Relaxed surfaces of Tl2TeO6 (P321)

Miller indices refer to the conventional cell with roughly a = 9.1 Å, c = 5.0 Å. A slab's termination, or an adsorbate's site, needn't be the most stable one. Unless it was free, the lattice is the bulk crystal's, which may come from another functional.

A (10-10) slab with H added as an adsorbate (1 H, 18 O, 3 Te and 6 Tl atoms, net moment 1 μB), relaxed in r2SCAN with the first 9 atoms held:
28
Lattice="5.0186 0 0 0 9.1402 0 0 0 21.7699" pbc="T T F"
O 1.374 4.969 5.846
O 1.648 8.067 5.898
O 1.812 1.577 6.27
Tl 0.194 6.388 6.731
Te 2.533 0.033 7.077
Tl 2.259 3.517 7.127
O 3.709 7.63 7.617
O 3.858 1.177 7.798
O 3.985 4.57 8.005
O 1.518 8.812 8.622
O 1.036 5.775 8.815
O 1.145 3.025 8.997
Tl 0.053 1.059 9.626
Tl 2.557 7.04 9.646
Te 4.982 4.393 9.654
O 3.923 2.926 10.292
O 3.862 5.652 10.61
O 3.712 8.761 10.689
O 0.986 4.551 11.301
O 1.353 1.196 11.429
O 1.424 7.671 11.578
Tl 2.49 3.172 11.944
Te 2.618 9.06 12.198
Tl 4.856 6.279 12.697
O 3.338 1.447 13.035
O 3.412 4.55 13.416
O 3.404 7.903 13.427
H 3.814 3.988 14.094

A (10-10) slab with H added as an adsorbate (1 H, 18 O, 3 Te and 6 Tl atoms, net moment 1 μB), relaxed in r2SCAN with the first 9 atoms held:
28
Lattice="5.0186 0 0 0 9.1402 0 0 0 21.7699" pbc="T T F"
O 1.374 4.969 5.846
O 1.648 8.067 5.898
O 1.812 1.577 6.27
Tl 0.194 6.388 6.731
Te 2.533 0.033 7.077
Tl 2.259 3.517 7.127
O 3.709 7.63 7.617
O 3.858 1.177 7.798
O 3.985 4.57 8.005
O 1.553 8.831 8.66
O 1.084 5.747 8.796
O 1.1 2.981 8.938
Tl 5.002 1.056 9.626
Te 5.008 4.377 9.633
Tl 2.592 7.027 9.667
O 3.872 2.947 10.26
O 3.921 5.659 10.586
O 3.707 8.756 10.857
O 0.996 4.466 11.283
O 1.216 1.339 11.435
O 1.438 7.672 11.551
Te 2.388 0.079 12.136
Tl 2.778 3.434 12.086
Tl 0.027 6.078 12.775
O 3.346 1.453 12.97
O 3.31 4.896 13.497
O 2.214 8.411 13.889
H 2.628 9.048 14.495

A (10-10) slab with H added as an adsorbate (1 H, 18 O, 3 Te and 6 Tl atoms), relaxed in r2SCAN with the first 9 atoms held:
28
Lattice="5.0186 0 0 0 9.1402 0 0 0 21.7699" pbc="T T F"
O 1.374 4.969 5.846
O 1.648 8.067 5.898
O 1.812 1.577 6.27
Tl 0.194 6.388 6.731
Te 2.533 0.033 7.077
Tl 2.259 3.517 7.127
O 3.709 7.63 7.617
O 3.858 1.177 7.798
O 3.985 4.57 8.005
O 1.515 8.823 8.634
O 1.019 5.796 8.848
O 1.162 3.038 9.029
Tl 0.053 1.07 9.631
Tl 2.554 7.077 9.634
Te 4.978 4.394 9.651
O 3.933 2.933 10.326
O 3.827 5.652 10.589
O 3.733 8.76 10.725
O 0.966 4.578 11.35
O 1.392 1.153 11.437
O 1.519 7.575 11.73
Tl 2.479 3.17 11.96
Te 2.674 9.062 12.266
Tl 4.836 6.301 12.536
O 3.331 1.471 13.116
O 3.506 4.629 13.358
O 3.648 7.931 13.425
H 3.923 4.099 14.052

A (10-10) slab (18 O, 3 Te and 6 Tl atoms), relaxed in r2SCAN with the first 9 atoms held:
27
Lattice="5.0186 0 0 0 9.1402 0 0 0 21.7699" pbc="T T F"
O 1.374 4.969 5.846
O 1.648 8.067 5.898
O 1.812 1.577 6.27
Tl 0.194 6.388 6.731
Te 2.533 0.033 7.077
Tl 2.259 3.517 7.127
O 3.709 7.63 7.617
O 3.858 1.177 7.798
O 3.985 4.57 8.005
O 1.485 8.811 8.611
O 1.094 5.728 8.768
O 1.111 2.986 8.961
Tl 5.015 1.069 9.645
Te 5.014 4.382 9.644
Tl 2.505 7.055 9.643
O 3.898 2.986 10.326
O 3.919 5.731 10.519
O 3.53 8.809 10.674
O 1.027 4.574 11.28
O 1.164 1.183 11.484
O 1.309 7.627 11.675
Te 2.483 0.032 12.208
Tl 2.748 3.515 12.161
Tl 4.812 6.393 12.561
O 3.2 1.574 13.019
O 3.646 4.959 13.439
O 3.377 8.072 13.389
